Relaxed surfaces of CsBaSb (Pnma)

Miller indices refer to the conventional cell with roughly a = 9.8 Å, b = 5.8 Å, c = 10.1 Å. A slab's termination, or an adsorbate's site, needn't be the most stable one. Unless it was free, the lattice is the bulk crystal's, which may come from another functional.

A (101) slab (8 Ba, 8 Cs and 8 Sb atoms), relaxed in r2SCAN:
24
Lattice="5.8675 0 0 0 14.1065 0 0 0 28.1886" pbc="T T F"
Cs 4.401 12.496 7.693
Cs 1.467 6.409 8.266
Sb 1.467 10.059 8.762
Ba 4.401 2.924 8.888
Sb 1.467 1.453 9.643
Ba 4.401 9.075 10.208
Sb 4.401 5.634 11.005
Ba 1.467 12.387 11.166
Ba 1.467 4.033 12.03
Cs 4.401 1.163 12.774
Sb 4.401 11.342 12.937
Cs 1.467 8.453 13.04
Cs 4.401 5.654 15.149
Sb 1.467 2.765 15.252
Cs 1.467 12.943 15.415
Ba 4.401 10.074 16.158
Ba 4.401 1.72 17.023
Sb 1.467 8.472 17.183
Ba 1.467 5.032 17.98
Sb 4.401 12.653 18.546
Ba 1.467 11.182 19.301
Sb 4.401 4.047 19.426
Cs 4.401 7.698 19.923
Cs 1.467 1.61 20.495

A (100) slab (8 Ba, 8 Cs and 8 Sb atoms), relaxed in r2SCAN:
24
Lattice="5.8675 0 0 0 10.0831 0 0 0 35.9123" pbc="T T F"
Cs 1.467 8.228 8.399
Ba 1.467 4.067 9.621
Sb 4.401 6.006 10.015
Sb 1.467 1.004 11.073
Ba 4.401 9.27 11.488
Cs 4.401 3.287 12.919
Cs 1.467 6.802 13.133
Ba 1.467 0.851 14.549
Sb 4.401 9.079 15.009
Sb 1.467 4.041 15.963
Ba 4.401 5.894 16.456
Cs 4.401 1.752 17.858
Cs 1.467 8.332 18.054
Ba 1.467 4.189 19.456
Sb 4.401 6.042 19.949
Sb 1.467 1.004 20.903
Ba 4.401 9.232 21.363
Cs 4.401 3.281 22.779
Cs 1.467 6.796 22.993
Ba 1.467 0.813 24.424
Sb 4.401 9.079 24.84
Sb 1.467 4.077 25.898
Ba 4.401 6.016 26.291
Cs 4.401 1.855 27.513

A (001) slab (8 Ba, 8 Cs and 8 Sb atoms), relaxed in r2SCAN:
24
Lattice="5.8675 0 0 0 9.8653 0 0 0 34.9883" pbc="T T F"
Cs 4.401 0.587 7.916
Ba 1.467 6.123 9.049
Sb 1.467 2.787 9.161
Sb 4.401 7.023 10.731
Ba 4.401 3.449 10.865
Cs 1.467 9.84 11.708
Cs 1.467 4.94 13.26
Sb 4.401 1.998 14.056
Ba 4.401 8.363 14.05
Ba 1.467 1.459 15.864
Sb 1.467 7.818 15.912
Cs 4.401 4.82 16.776
Cs 4.401 9.752 18.212
Sb 1.467 2.886 19.076
Ba 1.467 6.392 19.124
Ba 4.401 3.43 20.938
Sb 4.401 6.93 20.933
Cs 1.467 0.007 21.729
Cs 1.467 4.908 23.28
Ba 4.401 8.382 24.123
Sb 4.401 2.09 24.257
Sb 1.467 7.719 25.827
Ba 1.467 1.19 25.939
Cs 4.401 5.519 27.073

A (201) slab (12 Ba, 12 Cs and 12 Sb atoms), relaxed in r2SCAN:
36
Lattice="5.8675 0 0 0 22.45 0 0 0 28.6715" pbc="T T F"
Ba 4.401 4.092 8.151
Cs 1.467 7.807 8.573
Ba 1.467 21.645 8.572
Sb 1.467 2.549 8.664
Cs 1.467 17.499 9.308
Sb 4.401 20.15 9.809
Sb 1.467 11.201 10.118
Cs 4.401 13.805 10.165
Sb 4.401 6.234 10.898
Ba 4.401 9.771 11.16
Cs 4.401 1.357 11.349
Ba 1.467 4.434 11.543
Ba 4.401 18.003 12.613
Sb 1.467 16.158 12.95
Cs 1.467 20.918 13.049
Ba 1.467 12.648 13.153
Cs 1.467 8.364 13.724
Sb 1.467 2.261 14.242
Sb 4.401 11.131 14.429
Cs 4.401 5.029 14.947
Ba 4.401 0.744 15.519
Cs 4.401 14.924 15.622
Sb 4.401 19.684 15.722
Ba 1.467 17.84 16.058
Ba 4.401 8.958 17.128
Cs 1.467 12.035 17.323
Ba 1.467 3.621 17.512
Sb 1.467 7.159 17.774
Cs 1.467 22.037 18.507
Sb 4.401 2.192 18.554
Sb 1.467 15.693 18.862
Cs 4.401 18.343 19.364
Sb 4.401 10.843 20.007
Cs 4.401 5.585 20.098
Ba 4.401 14.197 20.1
Ba 1.467 9.301 20.52
